Relaxed point defects in CdHgSeTe (I212121)

Each is one defect in a periodic cell, named by the atoms that it adds and removes. Nearby atoms may have rearranged, and its site needn't be the most stable one. Unless it was free, the lattice is the bulk crystal's, which may come from another functional.

One Hg vacancy (Cd12Hg11Se12Te12, charge -2), relaxed in r2SCAN+rVV10:
47
Lattice="9.4986 3.1605 6.3064 9.4986 -3.1605 -6.3064 0 12.6422 0" pbc="T T T"
Se 9.701 1.402 -4.837
Se 9.489 7.944 -4.741
Cd 11.025 9.576 -3.263
Cd 8.123 0.101 -3.212
Cd 10.838 3.104 -3.21
Cd 8.088 6.342 -3.161
Te 6.296 1.541 -1.604
Te 12.681 1.586 -1.63
Se 9.498 4.732 -1.574
Se 15.877 4.731 -1.576
Te 6.304 7.869 -1.577
Te 12.655 7.904 -1.632
Se 3.168 11.087 -1.571
Se 9.5 11.062 -1.613
Se 15.837 11.079 -1.591
Se 2.988 4.569 -1.487
Hg 17.516 0.033 -0.183
Hg 4.606 6.093 -0.114
Hg 14.266 3.249 0.006
Hg 7.835 3.257 -0.006
Hg 11.079 6.228 0.041
Hg 1.567 9.579 0.001
Hg 7.931 9.574 -0.021
Hg 14.259 9.565 -0.008
Hg 11.063 12.577 -0.03
Hg 17.545 6.082 0.132
Hg 4.606 12.649 0.179
Te 2.953 1.828 1.392
Te 9.502 1.618 1.619
Te 15.865 1.567 1.607
Se 12.679 4.74 1.604
Se 6.298 4.757 1.602
Te 3.168 7.88 1.605
Te 9.484 7.909 1.635
Te 15.868 7.875 1.583
Se 6.322 11.072 1.565
Se 12.666 11.071 1.571
Cd 4.824 3.04 3.056
Cd 7.834 6.182 3.242
Cd 14.059 6.407 3.207
Cd 11.339 9.429 3.201
Cd 4.93 9.453 3.155
Cd 7.771 12.633 3.158
Cd 14.094 12.661 3.162
Cd 11.153 3.257 3.257
Te 9.5 11.023 4.702
Te 9.717 4.983 4.913

One Cd vacancy (Cd11Hg12Se12Te12, charge -2), relaxed in r2SCAN+rVV10:
47
Lattice="9.4986 3.1605 6.3064 9.4986 -3.1605 -6.3064 0 12.6422 0" pbc="T T T"
Se 9.509 1.55 -4.715
Se 9.682 8.068 -4.579
Cd 10.936 3.158 -3.153
Cd 8.164 6.404 -3.244
Cd 8.149 -0.081 -3.072
Cd 14.34 6.392 -3.057
Te 12.463 8.084 -1.858
Se 9.673 10.899 -1.74
Te 6.328 1.535 -1.588
Te 12.663 1.548 -1.596
Se 3.16 4.717 -1.567
Se 15.829 4.746 -1.586
Se 9.515 4.773 -1.593
Te 6.368 7.907 -1.61
Se 3.18 11.057 -1.553
Se 15.817 11.073 -1.576
Hg 11.23 6.35 -0.11
Hg 14.131 9.448 -0.139
Hg 7.986 9.742 -0.103
Hg 10.936 12.468 -0.064
Hg 14.244 3.226 0.002
Hg 7.923 3.269 -0.04
Hg 17.418 6.215 0.036
Hg 4.747 6.257 -0.01
Hg 1.726 3.132 0.115
Hg 1.444 9.651 0.054
Hg 17.496 12.382 0.083
Hg 4.63 12.674 0.14
Te 9.484 7.906 1.545
Se 12.672 11.064 1.546
Te 9.51 1.598 1.615
Te 15.869 1.57 1.592
Se 6.33 4.736 1.58
Se 12.667 4.766 1.566
Te 3.164 7.93 1.592
Te 15.829 7.949 1.59
Se 6.317 11.047 1.569
Te 2.961 1.396 1.86
Cd 4.844 3.088 3.052
Cd 7.79 6.323 3.148
Cd 11.253 9.457 3.105
Cd 7.728 12.642 3.147
Cd 14.095 12.642 3.145
Cd 11.26 3.183 3.196
Cd 14.121 6.325 3.155
Te 9.491 4.74 4.747
Te 9.506 11.043 4.683

Se in place of one Hg atom (Cd12Hg11Se13Te12, charge +2), loosely relaxed in r2SCAN+rVV10:
48
Lattice="9.4986 3.1605 6.3064 9.4986 -3.1605 -6.3064 0 12.6422 0" pbc="T T T"
Se 9.353 1.526 -4.764
Se 9.511 7.9 -4.752
Cd 10.866 3.075 -3.182
Cd 8.113 6.317 -3.153
Cd 10.816 9.555 -3.158
Cd 8.057 -0.08 -3.063
Te 12.68 8.024 -1.713
Se 15.801 11.107 -1.659
Te 12.56 1.499 -1.601
Te 6.396 1.654 -1.599
Se 9.534 4.728 -1.612
Se 15.801 4.713 -1.595
Te 6.346 7.911 -1.641
Se 3.134 11.055 -1.579
Se 3.354 4.678 -1.528
Se 9.504 11.072 -1.472
Hg 4.978 12.363 -0.241
Hg 14.13 3.239 -0.114
Hg 11.063 6.348 -0.138
Hg 17.279 6.317 -0.083
Hg 7.999 3.29 0.019
Se 1.643 3.357 -0.038
Hg 1.558 9.523 -0.03
Hg 7.868 9.537 0.036
Hg 14.259 9.596 -0.047
Hg 4.942 6.37 0.202
Hg 11.065 12.535 0.18
Hg 17.129 12.383 0.257
Te 3.096 1.592 1.368
Se 12.619 4.799 1.463
Te 15.743 1.674 1.617
Te 3.103 7.872 1.619
Te 9.532 7.89 1.604
Te 15.824 7.946 1.6
Se 12.695 10.993 1.622
Se 6.326 11.076 1.618
Te 9.516 1.646 1.697
Se 6.436 4.729 1.667
Cd 14.137 6.23 3.032
Cd 4.828 3.217 3.108
Cd 11.336 3.241 3.138
Cd 4.874 9.453 3.142
Cd 14.065 12.653 3.146
Cd 7.856 6.347 3.224
Cd 11.299 9.385 3.195
Cd 7.794 12.638 3.173
Te 9.515 11.009 4.673
Te 9.602 4.74 4.942

Se in place of one Hg atom (Cd12Hg11Se13Te12, charge +1, atomic moments summing to 0.6 μB), loosely relaxed in r2SCAN+rVV10:
48
Lattice="9.4986 3.1605 6.3064 9.4986 -3.1605 -6.3064 0 12.6422 0" pbc="T T T"
Se 9.442 7.885 -4.775
Se 9.378 1.489 -4.719
Cd 10.805 9.552 -3.273
Cd 10.811 3.075 -3.179
Cd 8.049 6.32 -3.152
Cd 8.004 -0.091 -3.112
Te 12.613 8.007 -1.729
Te 12.611 1.542 -1.64
Te 6.345 1.583 -1.595
Se 9.492 4.744 -1.604
Se 15.785 4.742 -1.572
Se 3.506 4.755 -1.597
Te 6.35 7.968 -1.619
Se 15.778 11.03 -1.626
Se 3.096 11.07 -1.602
Se 9.529 11.08 -1.553
Hg 14.178 3.229 -0.054
Hg 11.059 6.31 -0.088
Hg 4.859 12.375 -0.132
Hg 7.958 3.255 -0.006
Hg 17.362 6.195 0.038
Hg 1.558 9.556 -0.024
Hg 7.988 9.567 0.017
Hg 14.167 9.582 -0.024
Hg 17.301 12.515 -0.021
Se 2.082 3.663 0.116
Hg 11.097 12.569 0.075
Hg 4.971 6.431 0.227
Te 3.203 1.608 1.427
Se 12.572 4.727 1.494
Te 15.759 1.572 1.583
Se 6.422 4.734 1.643
Te 3.084 7.878 1.636
Te 9.511 7.868 1.65
Te 15.797 7.934 1.57
Se 6.328 11.017 1.589
Se 12.635 11.01 1.63
Te 9.478 1.584 1.652
Cd 14.152 6.168 2.984
Cd 4.897 3.184 3.132
Cd 11.151 3.256 3.193
Cd 11.265 9.394 3.222
Cd 4.855 9.459 3.159
Cd 7.761 12.587 3.171
Cd 14.03 12.653 3.151
Cd 7.814 6.304 3.28
Te 9.495 10.988 4.719
Te 9.548 4.798 4.916

Se in place of one Cd atom (Cd11Hg12Se13Te12, charge +1, atomic moments summing to 0.6 μB), relaxed in r2SCAN+rVV10:
48
Lattice="9.4986 3.1605 6.3064 9.4986 -3.1605 -6.3064 0 12.6422 0" pbc="T T T"
Se 9.443 7.938 -4.751
Se 9.468 1.606 -4.683
Cd 10.978 3.159 -3.153
Cd 8.075 6.342 -3.183
Se 11.473 9.447 -3.181
Cd 8.083 -0.017 -3.119
Te 12.616 1.529 -1.57
Te 6.314 1.59 -1.619
Se 9.467 4.715 -1.628
Se 15.815 4.719 -1.578
Te 6.314 7.88 -1.616
Se 3.101 11.037 -1.613
Se 9.456 11.018 -1.57
Se 15.844 11.053 -1.597
Se 3.164 4.657 -1.48
Te 12.823 7.936 -1.532
Hg 4.833 12.371 -0.151
Hg 14.223 3.21 -0.022
Hg 1.389 3.27 -0.015
Hg 7.888 3.254 0.007
Hg 10.886 6.209 0.011
Hg 17.384 6.225 -0.01
Hg 4.719 6.266 0.018
Hg 1.44 9.606 -0.01
Hg 7.863 9.571 -0.02
Hg 10.933 12.514 0.002
Hg 17.354 12.566 0.012
Hg 14.332 9.759 0.153
Te 3.319 1.545 1.534
Se 12.665 4.822 1.472
Te 9.498 1.631 1.628
Te 15.816 1.606 1.62
Se 6.315 4.76 1.573
Te 15.813 7.893 1.614
Te 3.118 7.953 1.569
Te 9.489 7.952 1.626
Se 6.344 11.07 1.595
Se 12.599 11.093 1.612
Cd 11.308 3.224 3.09
Cd 7.762 6.322 3.149
Cd 14.05 6.321 3.15
Cd 4.945 9.415 3.085
Cd 4.946 3.225 3.219
Cd 11.306 9.42 3.21
Cd 7.797 12.642 3.151
Cd 14.085 12.645 3.153
Te 9.489 4.69 4.674
Te 9.496 11.008 4.674

Te in place of one Hg atom (Cd12Hg11Se12Te13, charge +2), loosely relaxed in r2SCAN+rVV10:
48
Lattice="9.4986 3.1605 6.3064 9.4986 -3.1605 -6.3064 0 12.6422 0" pbc="T T T"
Se 9.3 1.601 -4.669
Se 9.509 7.884 -4.739
Cd 10.886 3.13 -3.141
Cd 8.097 6.314 -3.142
Cd 10.815 9.485 -3.109
Cd 8.027 -0.092 -3.034
Se 3.395 4.781 -1.672
Te 12.677 7.959 -1.662
Te 12.608 1.528 -1.623
Te 6.353 1.622 -1.576
Se 9.509 4.742 -1.583
Se 15.806 4.706 -1.597
Te 6.343 7.91 -1.628
Se 3.143 11.042 -1.574
Se 15.823 11.086 -1.626
Se 9.498 11.056 -1.486
Hg 14.173 3.229 -0.076
Hg 11.062 6.295 -0.069
Hg 17.3 6.32 -0.132
Hg 4.894 12.397 -0.149
Hg 7.961 3.281 0.014
Te 1.63 3.43 -0.007
Hg 1.566 9.536 -0.017
Hg 7.869 9.55 0.038
Hg 14.248 9.594 -0.033
Hg 4.889 6.338 0.139
Hg 11.066 12.573 0.093
Hg 17.227 12.421 0.195
Te 3.146 1.516 1.517
Se 12.642 4.765 1.494
Te 15.773 1.638 1.613
Se 6.396 4.737 1.63
Te 3.116 7.88 1.612
Te 9.515 7.899 1.611
Te 15.846 7.947 1.581
Se 6.324 11.064 1.622
Se 12.694 11.06 1.567
Te 9.505 1.633 1.663
Cd 14.172 6.229 3.015
Cd 4.882 3.193 3.129
Cd 11.334 3.189 3.126
Cd 4.876 9.449 3.147
Cd 11.286 9.465 3.108
Cd 7.821 6.338 3.19
Cd 7.784 12.646 3.161
Cd 14.075 12.642 3.152
Te 9.534 11.031 4.661
Te 9.536 4.681 4.839

Te in place of one Cd atom (Cd11Hg12Se12Te13, charge +2), relaxed in r2SCAN+rVV10:
48
Lattice="9.4986 3.1605 6.3064 9.4986 -3.1605 -6.3064 0 12.6422 0" pbc="T T T"
Se 9.484 7.805 -4.869
Se 9.481 1.592 -4.71
Cd 8.051 0.028 -3.155
Cd 10.926 3.157 -3.157
Cd 8.061 6.301 -3.153
Te 10.888 9.476 -3.151
Te 6.314 1.597 -1.591
Te 12.662 1.579 -1.617
Se 9.485 4.725 -1.604
Se 15.811 4.752 -1.58
Te 6.338 7.892 -1.623
Se 15.855 11.049 -1.585
Se 3.152 11.063 -1.628
Se 3.184 4.705 -1.527
Te 12.716 7.901 -1.529
Se 9.479 11.164 -1.444
Hg 17.36 0.004 -0.057
Hg 1.455 3.306 -0.058
Hg 1.653 9.459 -0.132
Hg 4.823 12.416 -0.105
Hg 14.253 3.237 -0.02
Hg 7.9 3.274 0.005
Hg 4.752 6.241 0.007
Hg 17.392 6.212 0.003
Hg 10.958 6.158 0.06
Hg 7.86 9.494 0.056
Hg 14.316 9.709 0.094
Hg 11.153 12.667 0.118
Te 3.215 1.571 1.53
Se 12.691 4.772 1.527
Te 9.475 1.626 1.627
Te 15.831 1.59 1.622
Se 6.309 4.732 1.576
Te 3.158 7.898 1.606
Te 9.504 7.908 1.636
Te 15.816 7.897 1.593
Se 6.349 11.075 1.586
Se 12.644 11.056 1.621
Cd 11.275 3.193 3.099
Cd 7.72 6.325 3.148
Cd 4.939 9.448 3.087
Cd 14.1 12.634 3.149
Cd 4.946 3.184 3.213
Cd 14.075 6.326 3.151
Cd 11.27 9.442 3.202
Cd 7.787 12.641 3.152
Te 9.504 4.733 4.653
Te 9.472 11.011 4.676

Te in place of one Cd atom (Cd11Hg12Se12Te13, charge +1, atomic moments summing to 0.6 μB), relaxed in r2SCAN+rVV10:
48
Lattice="9.4986 3.1605 6.3064 9.4986 -3.1605 -6.3064 0 12.6422 0" pbc="T T T"
Se 9.512 7.688 -4.916
Se 9.493 1.56 -4.688
Te 10.452 9.882 -3.459
Cd 10.911 3.164 -3.153
Cd 8.071 6.292 -3.156
Cd 7.997 0.083 -3.08
Te 12.57 7.96 -1.743
Se 3.172 11.069 -1.654
Te 12.648 1.599 -1.578
Se 9.503 4.739 -1.579
Se 15.842 4.747 -1.566
Se 3.188 4.782 -1.555
Te 6.384 7.905 -1.594
Se 15.779 11.023 -1.571
Te 6.221 1.614 -1.531
Se 9.476 11.334 -1.333
Hg 1.721 9.393 -0.192
Hg 1.537 3.328 -0.069
Hg 11.13 6.246 -0.05
Hg 14.189 9.465 -0.063
Hg 14.303 3.221 -0.001
Hg 7.93 3.253 -0.034
Hg 4.814 6.227 0.035
Hg 7.991 9.519 0.022
Hg 4.824 12.334 -0.017
Hg 17.394 12.476 -0.026
Hg 17.403 6.204 0.059
Hg 11.266 12.678 0.285
Te 3.21 1.585 1.518
Se 12.695 4.749 1.527
Te 15.902 1.568 1.613
Se 6.331 4.688 1.595
Te 9.53 7.84 1.613
Te 3.191 7.87 1.613
Te 15.801 7.894 1.608
Se 6.384 11.005 1.615
Se 12.749 10.995 1.635
Te 9.475 1.639 1.667
Cd 11.243 3.253 3.14
Cd 14.037 6.337 3.149
Cd 14.157 12.639 3.147
Cd 4.899 3.182 3.23
Cd 7.73 6.304 3.155
Cd 4.903 9.464 3.174
Cd 11.225 9.461 3.157
Cd 7.743 12.666 3.161
Te 9.476 4.738 4.728
Te 9.439 11.003 4.665
